Relaxed structures: R-3c Ni3C(01-12) on Pmc21 AlGaN2(010) [wurtzite (10-10)]

2 cells of Ni3C(01-12) on 3 of AlGaN2(010), with [01-1-1] along [001]; the film is strained by +3.6% and +1.7% in the plane and −1.7% along its normal. The learned potential PET-MAD placed the film on the substrate, for up to three pairs of terminations. DFT then relaxed up to 6 Å on each side of the interface, with the rest of the substrate held and the rest of the film rigid, and the same atoms of each slab alone.

The interface (24 Al, 16 C, 24 Ga, 48 N and 48 Ni atoms), relaxed in r2SCAN+rVV10:
160
Lattice="0 5.0877 0 -9.4244 0 0 0 0 48" pbc="T T F"
N -6.283 1.965 7.438
N -3.141 1.965 7.438
N 0 1.965 7.438
Ga -6.283 0.17 7.651
Ga -3.142 0.17 7.651
Ga 0 0.17 7.651
Al -7.853 2.531 8.2
Al -4.711 2.531 8.2
Al -1.57 2.531 8.2
N -7.853 4.422 8.306
N -4.712 4.422 8.306
N -1.57 4.422 8.306
N -7.854 1.895 10.042
N -4.713 1.895 10.042
N -1.571 1.895 10.042
Al -7.854 0.012 10.126
Al -4.712 0.012 10.126
Al -1.571 0.012 10.126
Ga -6.283 2.53 10.969
Ga -3.142 2.53 10.969
Ga 0 2.53 10.969
N -6.283 4.499 10.951
N -3.142 4.499 10.951
N 0 4.499 10.951
Ga -6.283 0.002 12.809
Ga -3.141 0.002 12.809
Ga 0 0.002 12.809
N -6.283 1.963 12.838
N -3.141 1.963 12.838
N 0 1.963 12.838
Al -7.854 2.544 13.71
Al -4.712 2.544 13.71
Al -1.571 2.544 13.71
N -7.854 4.433 13.747
N -4.712 4.433 13.747
N -1.571 4.433 13.747
Al -7.854 0 15.512
Al -4.712 0 15.512
Al -1.571 0 15.512
N -7.854 1.889 15.475
N -4.712 1.889 15.475
N -1.571 1.889 15.475
Ga -6.283 2.546 16.413
Ga -3.141 2.546 16.413
Ga 0 2.546 16.413
N -6.283 4.507 16.384
N -3.141 4.507 16.384
N 0 4.507 16.384
Ga -6.283 0.002 18.244
Ga -3.141 0.002 18.244
Ga 0 0.002 18.244
N -6.283 1.963 18.273
N -3.141 1.963 18.273
N 0 1.963 18.273
Al -7.854 2.544 19.145
Al -4.712 2.544 19.145
Al -1.571 2.544 19.145
N -7.854 4.433 19.182
N -4.712 4.433 19.182
N -1.571 4.433 19.182
Al -7.854 0 20.947
Al -4.712 0 20.947
Al -1.571 0 20.947
N -7.854 1.889 20.91
N -4.712 1.889 20.91
N -1.571 1.889 20.91
Ga -6.283 2.546 21.849
Ga -3.141 2.546 21.849
Ga 0 2.546 21.849
N -6.283 4.507 21.82
N -3.141 4.507 21.82
N 0 4.507 21.82
Ga -6.279 0.008 23.677
Ga -3.143 0.002 23.669
N -6.28 1.967 23.695
N -3.126 1.957 23.7
N -0.022 1.955 23.713
Ga -0.008 5.08 23.688
Al -7.865 2.556 24.527
Al -4.694 2.56 24.533
Al -1.582 2.533 24.618
N -7.843 4.438 24.607
N -4.707 4.442 24.614
N -1.593 4.422 24.61
N -7.859 1.869 26.273
N -4.68 1.891 26.273
Al -4.676 0.014 26.397
N -1.603 1.834 26.432
Al -1.606 5.033 26.396
Al -7.857 5.074 26.404
Ga -6.289 2.538 27.111
N -0.008 4.426 27.105
Ga -9.359 2.506 27.261
N -3.157 4.483 27.3
N -6.26 4.585 27.276
Ga -3.232 2.572 27.375
Ni -1.575 1.461 28.739
Ni -6.125 0.999 28.88
Ni -0.609 4.143 28.891
Ni -5.702 3.755 28.959
Ni -3.271 4.691 29.377
Ni -3.877 2.06 29.81
Ni -8.657 2.003 29.869
Ni -7.793 4.523 30.047
C -2.331 1.054 30.317
C -7.056 1.105 30.414
C -4.631 3.668 30.404
C -9.404 3.654 30.487
Ni -1.542 2.708 30.943
Ni -6.206 2.639 31.026
Ni -5.437 0.133 31.091
Ni -0.809 0.197 31.057
Ni -3.13 0.778 31.974
Ni -3.824 3.373 32.035
Ni -7.857 0.866 32.077
Ni -8.553 3.353 32.088
Ni -1.544 4.051 33.148
Ni -5.428 1.502 33.184
Ni -0.768 1.528 33.159
Ni -6.263 4.041 33.163
C -7.028 0.597 33.697
C -2.334 0.598 33.666
C -9.393 3.145 33.706
C -4.669 3.145 33.681
Ni -7.821 2.223 34.244
Ni -3.108 2.223 34.244
Ni -8.604 4.767 34.243
Ni -3.892 4.767 34.243
Ni -6.214 0.37 35.335
Ni -1.502 0.37 35.335
Ni -5.497 2.915 35.334
Ni -0.784 2.915 35.334
Ni -8.599 1.033 36.412
Ni -3.886 1.033 36.412
Ni -7.822 3.576 36.413
Ni -3.11 3.576 36.413
C -7.022 0.113 36.968
C -2.31 0.113 36.968
C -9.398 2.657 36.968
C -4.686 2.657 36.968
Ni -6.252 1.741 37.542
Ni -1.54 1.741 37.542
Ni -5.456 4.285 37.542
Ni -0.744 4.285 37.542
Ni -8.606 2.398 38.595
Ni -3.894 2.398 38.595
Ni -7.817 4.944 38.595
Ni -3.105 4.944 38.595
Ni -5.48 0.55 39.816
Ni -0.768 0.55 39.816
Ni -6.239 3.092 39.816
Ni -1.527 3.092 39.816
C -9.417 2.17 40.309
C -4.705 2.17 40.309
C -7.011 4.713 40.314
C -2.299 4.713 40.314
Ni -7.812 1.274 40.587
Ni -3.1 1.274 40.587
Ni -8.619 3.823 40.583
Ni -3.907 3.823 40.583

The strained slab of R-3c Ni3C(01-12) alone (16 C and 48 Ni atoms), relaxed in r2SCAN+rVV10:
64
Lattice="0 5.0877 0 -9.4244 0 0 0 0 25.6" pbc="T T F"
Ni -6.046 1.256 6.962
Ni -1.333 1.256 6.962
Ni -5.674 3.799 6.962
Ni -0.961 3.8 6.962
Ni -8.607 1.988 7.942
Ni -3.895 1.988 7.942
Ni -7.823 4.532 7.943
Ni -3.11 4.531 7.943
C -7.032 1.08 8.415
C -2.32 1.08 8.414
C -9.398 3.624 8.414
C -4.686 3.624 8.413
Ni -5.468 0.138 9.086
Ni -0.756 0.138 9.086
Ni -6.25 2.682 9.086
Ni -1.538 2.682 9.086
Ni -7.84 0.83 10.102
Ni -3.128 0.83 10.102
Ni -8.593 3.373 10.102
Ni -3.881 3.373 10.102
Ni -5.452 1.496 11.218
Ni -0.739 1.496 11.218
Ni -6.271 4.04 11.218
Ni -1.558 4.04 11.218
C -7.041 0.591 11.743
C -2.329 0.591 11.743
C -9.394 3.135 11.742
C -4.681 3.135 11.742
Ni -7.826 2.214 12.299
Ni -3.114 2.214 12.299
Ni -8.61 4.758 12.298
Ni -3.897 4.758 12.298
Ni -6.22 0.361 13.39
Ni -1.507 0.361 13.39
Ni -5.502 2.906 13.389
Ni -0.79 2.906 13.389
Ni -8.604 1.024 14.467
Ni -3.892 1.024 14.467
Ni -7.827 3.567 14.468
Ni -3.115 3.567 14.468
C -7.028 0.103 15.023
C -2.316 0.103 15.023
C -9.404 2.648 15.023
C -4.691 2.648 15.023
Ni -6.257 1.732 15.597
Ni -1.545 1.732 15.597
Ni -5.462 4.276 15.597
Ni -0.75 4.276 15.597
Ni -8.611 2.389 16.65
Ni -3.899 2.389 16.65
Ni -7.822 4.935 16.65
Ni -3.11 4.935 16.65
Ni -5.485 0.541 17.871
Ni -0.773 0.541 17.871
Ni -6.244 3.083 17.871
Ni -1.532 3.083 17.871
C -9.422 2.161 18.364
C -4.71 2.161 18.364
C -7.016 4.704 18.369
C -2.304 4.704 18.369
Ni -7.817 1.264 18.642
Ni -3.105 1.264 18.642
Ni -8.625 3.814 18.638
Ni -3.912 3.814 18.638

The interface (24 Al, 16 C, 24 Ga, 48 N and 48 Ni atoms), relaxed in r2SCAN+rVV10:
160
Lattice="0 5.0877 0 -9.4244 0 0 0 0 48" pbc="T T F"
N -6.283 1.965 7.259
N -3.141 1.965 7.259
N 0 1.965 7.259
Ga -6.283 0.17 7.473
Ga -3.142 0.17 7.473
Ga 0 0.17 7.473
Al -7.853 2.531 8.022
Al -4.711 2.531 8.022
Al -1.57 2.531 8.022
N -7.853 4.422 8.128
N -4.712 4.422 8.128
N -1.57 4.422 8.128
Al -7.854 0.012 9.947
Al -4.712 0.012 9.947
Al -1.571 0.012 9.947
N -7.854 1.895 9.864
N -4.713 1.895 9.864
N -1.571 1.895 9.864
Ga -6.283 2.53 10.791
Ga -3.142 2.53 10.791
Ga 0 2.53 10.791
N -6.283 4.499 10.773
N -3.142 4.499 10.773
N 0 4.499 10.773
Ga -6.283 0.002 12.631
Ga -3.141 0.002 12.631
Ga 0 0.002 12.631
N -6.283 1.963 12.66
N -3.141 1.963 12.66
N 0 1.963 12.66
Al -7.854 2.544 13.532
Al -4.712 2.544 13.532
Al -1.571 2.544 13.532
N -7.854 4.433 13.569
N -4.712 4.433 13.569
N -1.571 4.433 13.569
Al -7.854 0 15.334
Al -4.712 0 15.334
Al -1.571 0 15.334
N -7.854 1.889 15.297
N -4.712 1.889 15.297
N -1.571 1.889 15.297
Ga -6.283 2.546 16.235
Ga -3.141 2.546 16.235
Ga 0 2.546 16.235
N -6.283 4.507 16.206
N -3.141 4.507 16.206
N 0 4.507 16.206
Ga -6.283 0.002 18.066
Ga -3.141 0.002 18.066
Ga 0 0.002 18.066
N -6.283 1.963 18.095
N -3.141 1.963 18.095
N 0 1.963 18.095
Al -7.854 2.544 18.967
Al -4.712 2.544 18.967
Al -1.571 2.544 18.967
N -7.854 4.433 19.004
N -4.712 4.433 19.004
N -1.571 4.433 19.004
N -7.854 1.889 20.732
N -4.712 1.889 20.732
N -1.571 1.889 20.732
Al -7.854 0 20.769
Al -4.712 0 20.769
Al -1.571 0 20.769
N -6.283 4.507 21.641
N -3.141 4.507 21.641
N 0 4.507 21.641
Ga -6.283 2.546 21.67
Ga -3.141 2.546 21.67
Ga 0 2.546 21.67
Ga -6.286 0.007 23.484
N -9.422 1.96 23.53
N -6.287 1.961 23.517
N -3.133 1.962 23.537
Ga -3.13 5.086 23.504
Ga -0.002 5.087 23.504
Al -1.56 2.546 24.405
Al -7.849 2.553 24.385
Al -4.721 2.553 24.375
N -7.845 4.436 24.418
N -4.72 4.436 24.396
N -1.563 4.435 24.454
N -4.742 1.876 26.139
N -7.839 1.868 26.153
N -1.544 1.862 26.197
Al -7.841 5.073 26.201
Al -4.725 5.086 26.167
Al -1.559 5.063 26.265
Ga -3.16 2.553 26.995
N -9.39 4.445 27.012
N -6.268 4.482 27.014
N -3.176 4.456 26.951
Ga -9.402 2.547 27.082
Ga -6.275 2.55 27.117
Ni -3.716 4.498 28.834
Ni -8.796 4.444 28.903
Ni -6.264 5.07 28.901
Ni -7.95 1.868 29.059
C -4.716 0.955 29.273
Ni -3.106 1.866 29.266
C -0.112 0.95 29.439
C -7.209 3.529 29.476
C -2.353 3.513 29.608
Ni -5.621 2.553 29.673
Ni -0.805 2.588 29.924
Ni -1.615 0.065 30.04
Ni -4.233 0.621 31.024
Ni -8.795 0.663 31.117
Ni -8.107 3.343 31.06
Ni -3.459 3.377 31.104
Ni -6.563 1.427 32.071
Ni -5.821 3.941 32.084
Ni -1.909 1.397 32.164
Ni -1.069 3.917 32.16
C -5.05 0.469 32.67
C -0.308 0.48 32.692
C -7.355 3.021 32.696
C -2.675 3.034 32.721
Ni -8.933 2.103 33.235
Ni -4.252 2.099 33.228
Ni -8.161 4.635 33.291
Ni -3.474 4.66 33.275
Ni -5.834 0.229 34.328
Ni -1.122 0.229 34.328
Ni -6.552 2.772 34.328
Ni -1.84 2.772 34.328
Ni -8.162 0.921 35.419
Ni -3.45 0.921 35.419
Ni -8.938 3.465 35.419
Ni -4.226 3.465 35.419
C -5.017 0.007 35.977
C -0.305 0.007 35.977
C -7.371 2.55 35.975
C -2.659 2.55 35.975
Ni -5.79 1.639 36.505
Ni -1.078 1.639 36.505
Ni -6.597 4.183 36.505
Ni -1.885 4.183 36.505
Ni -8.177 2.3 37.612
Ni -3.465 2.3 37.612
Ni -8.922 4.845 37.613
Ni -4.209 4.845 37.613
Ni -6.592 0.457 38.639
Ni -1.88 0.457 38.639
Ni -5.791 3.001 38.638
Ni -1.079 3.001 38.638
C -7.357 2.063 39.301
C -2.645 2.063 39.301
C -5.024 4.607 39.303
C -0.312 4.607 39.303
Ni -8.951 1.159 39.761
Ni -4.238 1.159 39.761
Ni -8.144 3.702 39.759
Ni -3.432 3.702 39.759
Ni -6.372 1.876 40.761
Ni -1.66 1.876 40.761
Ni -6.013 4.419 40.76
Ni -1.3 4.419 40.76

The strained slab of R-3c Ni3C(01-12) alone (16 C and 48 Ni atoms), relaxed in r2SCAN+rVV10:
64
Lattice="0 5.0877 0 -9.4244 0 0 0 0 25.6" pbc="T T F"
Ni -8.136 1.876 6.983
Ni -3.423 1.876 6.983
Ni -8.951 4.42 6.983
Ni -4.238 4.42 6.983
C -5.029 0.993 7.238
C -0.317 0.993 7.238
C -7.345 3.537 7.238
C -2.633 3.537 7.238
Ni -6.572 0.074 7.708
Ni -1.86 0.074 7.708
Ni -5.802 2.618 7.708
Ni -1.09 2.618 7.708
Ni -8.946 0.743 8.962
Ni -4.234 0.743 8.962
Ni -8.144 3.287 8.961
Ni -3.432 3.287 8.961
Ni -6.586 1.39 9.985
Ni -1.873 1.39 9.985
Ni -5.793 3.933 9.986
Ni -1.081 3.934 9.986
C -5.023 0.47 10.578
C -0.311 0.47 10.578
C -7.357 3.014 10.578
C -2.645 3.014 10.578
Ni -8.932 2.091 11.149
Ni -4.22 2.091 11.149
Ni -8.161 4.635 11.149
Ni -3.449 4.635 11.149
Ni -5.833 0.221 12.209
Ni -1.121 0.221 12.209
Ni -6.551 2.764 12.209
Ni -1.839 2.764 12.209
Ni -8.161 0.913 13.3
Ni -3.449 0.913 13.3
Ni -8.937 3.458 13.3
Ni -4.225 3.458 13.3
C -7.37 2.542 13.856
C -2.658 2.542 13.856
C -5.016 5.087 13.858
C -0.304 5.087 13.858
Ni -5.79 1.631 14.386
Ni -1.077 1.631 14.386
Ni -6.596 4.175 14.386
Ni -1.884 4.175 14.386
Ni -8.176 2.293 15.493
Ni -3.464 2.293 15.493
Ni -8.921 4.837 15.494
Ni -4.208 4.837 15.494
Ni -6.591 0.449 16.52
Ni -1.879 0.449 16.52
Ni -5.79 2.993 16.519
Ni -1.078 2.993 16.519
C -7.356 2.055 17.181
C -2.644 2.055 17.181
C -5.024 4.599 17.183
C -0.311 4.599 17.183
Ni -8.95 1.151 17.641
Ni -4.237 1.151 17.641
Ni -8.143 3.694 17.64
Ni -3.431 3.694 17.64
Ni -6.371 1.868 18.642
Ni -1.659 1.868 18.642
Ni -6.012 4.411 18.641
Ni -1.3 4.411 18.641
